Relaxed structures: Pm-3m Sc3InN(100) on P21/c As2S3(010)

5 cells of Sc3InN(100) on 2 of As2S3(010), with [010] along [100]; the film is strained by +3.1% and −4.4% in the plane and +1.0% along its normal. The learned potential PET-MAD placed the film on the substrate, for up to three pairs of terminations. DFT then relaxed up to 6 Å on each side of the interface, with the rest of the substrate held and the rest of the film rigid, and the same atoms of each slab alone.

The interface (32 As, 15 In, 15 N, 48 S and 45 Sc atoms), relaxed in r2SCAN+rVV10:
155
Lattice="4.2578 0 0 -0.1768 22.9432 0 0 0 44.8" pbc="T T F"
S 0.108 9.723 6.598
S 0.019 21.195 6.598
S 0.158 4.653 6.694
S 0.07 16.124 6.694
As 1.598 11.314 7.275
As 1.51 22.785 7.275
As 1.663 3.079 7.375
As 1.574 14.551 7.375
S 2.47 7.175 7.598
S 2.381 18.647 7.598
S 0.378 1.438 8.32
S 0.289 12.909 8.32
As 3.77 5.612 8.635
As 3.75 8.818 8.577
As 3.682 17.084 8.635
As 3.661 20.289 8.577
S 2.23 10.385 9.223
S 2.141 21.856 9.223
S 2.284 4.006 9.349
S 2.195 15.477 9.349
S 2.025 7.484 11.406
S 1.936 18.955 11.406
S 2.08 1.14 11.586
S 1.991 12.611 11.586
As 0.55 5.888 12.136
As 0.462 17.359 12.136
As 0.57 2.692 12.26
As 0.482 14.164 12.26
S 3.926 10.07 12.403
S 3.838 21.542 12.403
S 1.842 4.334 13.239
S 1.753 15.806 13.239
As 2.655 8.428 13.382
As 2.566 19.9 13.382
As 2.724 0.152 13.506
As 2.635 11.623 13.506
S 4.164 6.875 14.056
S 4.076 18.347 14.056
S 4.198 1.748 14.236
S 4.109 13.22 14.236
S -0.028 9.724 16.211
S -0.117 21.195 16.211
S 0.005 4.596 16.391
S -0.084 16.068 16.391
As 1.446 11.32 16.941
As 1.357 22.791 16.941
As 1.515 3.043 17.065
As 1.426 14.515 17.065
S 2.328 7.137 17.208
S 2.239 18.609 17.208
S 0.243 1.401 18.044
S 0.155 12.873 18.044
As 3.599 8.779 18.187
As 3.511 20.251 18.187
As 3.619 5.584 18.311
As 3.531 17.056 18.311
S 2.09 10.332 18.861
S 2.001 21.804 18.861
S 2.145 3.988 19.041
S 2.057 15.46 19.041
S 1.845 7.619 20.864
S 1.974 12.795 21.143
S 1.994 17.553 21.318
S 3.693 20.425 21.713
S 3.992 10.099 21.798
As 0.318 6.367 21.952
As 0.489 13.881 22.45
As 0.509 16.425 22.548
As 2.086 19.464 22.641
As 3.01 8.236 22.735
As 2.253 11.164 22.714
S 2.136 1.965 22.826
As 0.657 3.369 23.005
S 1.551 5.654 23.743
S 1.739 15.068 23.989
As 0.142 21.856 25.35
S 0.254 3.379 25.598
S 0.267 8.229 25.565
S 0.217 12.574 25.607
S 0.157 17.403 25.618
Sc 0.324 5.816 26.399
Sc 0.266 14.99 26.457
Sc 0.301 1.132 26.768
Sc 0.246 10.397 26.843
Sc 0.159 19.624 26.778
Sc 2.405 8.113 26.949
Sc 2.272 21.853 26.903
Sc 2.412 3.477 26.986
N 2.43 5.8 27.047
Sc 2.366 12.68 26.971
Sc 2.315 17.312 26.979
N 2.367 14.977 27.1
N 2.429 1.211 27.186
N 2.375 10.39 27.18
N 2.289 19.557 27.192
Sc 2.439 1.205 29.248
Sc 2.416 5.804 29.163
Sc 2.35 14.984 29.187
In 0.295 3.512 29.323
In 0.267 8.086 29.328
Sc 2.377 10.386 29.263
In 0.233 12.687 29.345
Sc 2.298 19.569 29.254
In 0.152 21.859 29.339
In 0.193 17.268 29.352
Sc 0.317 1.211 31.516
N 2.446 1.211 31.516
Sc 2.428 3.505 31.516
Sc 0.282 5.8 31.516
N 2.41 5.8 31.516
Sc 2.393 8.094 31.516
Sc 0.246 10.388 31.516
N 2.375 10.388 31.516
Sc 2.357 12.683 31.516
Sc 0.211 14.977 31.516
N 2.34 14.977 31.516
Sc 2.322 17.271 31.516
Sc 0.176 19.566 31.516
N 2.304 19.566 31.516
Sc 2.287 21.86 31.516
In 0.3 3.503 33.722
In 0.265 8.092 33.722
In 0.229 12.68 33.722
In 0.194 17.269 33.722
In 0.159 21.858 33.722
Sc 2.449 1.212 33.755
Sc 2.413 5.801 33.755
Sc 2.378 10.389 33.755
Sc 2.342 14.978 33.755
Sc 2.307 19.567 33.755
Sc 0.318 1.209 35.999
N 2.446 1.207 35.982
Sc 2.431 3.502 35.998
Sc 0.282 5.798 35.999
N 2.411 5.795 35.982
Sc 2.396 8.09 35.998
Sc 0.247 10.386 35.999
N 2.375 10.384 35.982
Sc 2.361 12.679 35.998
Sc 0.212 14.975 35.999
N 2.34 14.972 35.982
Sc 2.325 17.268 35.998
Sc 0.176 19.564 35.999
N 2.304 19.561 35.982
Sc 2.29 21.856 35.998
In 0.299 3.502 38.109
In 0.263 8.091 38.109
In 0.228 12.68 38.109
In 0.193 17.268 38.109
In 0.157 21.857 38.109
Sc 2.447 1.211 38.186
Sc 2.412 5.8 38.186
Sc 2.377 10.388 38.186
Sc 2.341 14.977 38.186
Sc 2.306 19.566 38.186

The strained slab of Pm-3m Sc3InN(100) alone (15 In, 15 N and 45 Sc atoms), relaxed in r2SCAN+rVV10:
75
Lattice="4.2578 0 0 -0.1768 22.9432 0 0 0 25.6" pbc="T T F"
Sc 0.31 1.203 7.187
Sc 0.274 5.791 7.187
Sc 0.239 10.38 7.187
Sc 0.204 14.969 7.188
Sc 0.168 19.557 7.187
Sc 2.421 3.498 7.316
Sc 2.385 8.086 7.316
Sc 2.35 12.675 7.316
Sc 2.315 17.264 7.316
Sc 2.279 21.853 7.316
N 2.438 1.199 7.385
N 2.403 5.787 7.385
N 2.368 10.376 7.384
N 2.332 14.965 7.385
N 2.297 19.553 7.384
Sc 2.438 1.202 9.565
In 0.292 3.495 9.555
Sc 2.403 5.79 9.565
In 0.256 8.084 9.555
Sc 2.367 10.379 9.565
In 0.221 12.672 9.555
Sc 2.332 14.967 9.565
In 0.185 17.261 9.555
Sc 2.297 19.556 9.565
In 0.15 21.85 9.555
Sc 0.31 1.201 11.798
N 2.438 1.201 11.798
Sc 2.421 3.495 11.798
Sc 0.274 5.79 11.798
N 2.403 5.79 11.798
Sc 2.385 8.084 11.798
Sc 0.239 10.378 11.798
N 2.368 10.378 11.798
Sc 2.35 12.673 11.798
Sc 0.204 14.967 11.798
N 2.332 14.967 11.798
Sc 2.315 17.261 11.798
Sc 0.168 19.556 11.798
N 2.297 19.556 11.798
Sc 2.279 21.85 11.798
Sc 2.441 1.202 14.037
In 0.293 3.493 14.004
Sc 2.406 5.791 14.037
In 0.257 8.082 14.004
Sc 2.37 10.379 14.037
In 0.222 12.671 14.004
Sc 2.335 14.968 14.037
In 0.186 17.259 14.004
Sc 2.3 19.557 14.037
In 0.151 21.848 14.004
Sc 0.31 1.199 16.281
N 2.438 1.197 16.264
Sc 2.424 3.492 16.28
Sc 0.275 5.788 16.281
N 2.403 5.785 16.264
Sc 2.389 8.08 16.28
Sc 0.24 10.377 16.281
N 2.368 10.374 16.264
Sc 2.353 12.669 16.28
Sc 0.204 14.965 16.281
N 2.332 14.963 16.264
Sc 2.318 17.258 16.28
Sc 0.169 19.554 16.281
N 2.297 19.551 16.264
Sc 2.283 21.846 16.28
In 0.291 3.492 18.391
In 0.256 8.081 18.391
In 0.221 12.67 18.391
In 0.185 17.258 18.391
In 0.15 21.847 18.391
Sc 2.44 1.201 18.468
Sc 2.404 5.79 18.468
Sc 2.369 10.378 18.468
Sc 2.334 14.967 18.468
Sc 2.298 19.556 18.468
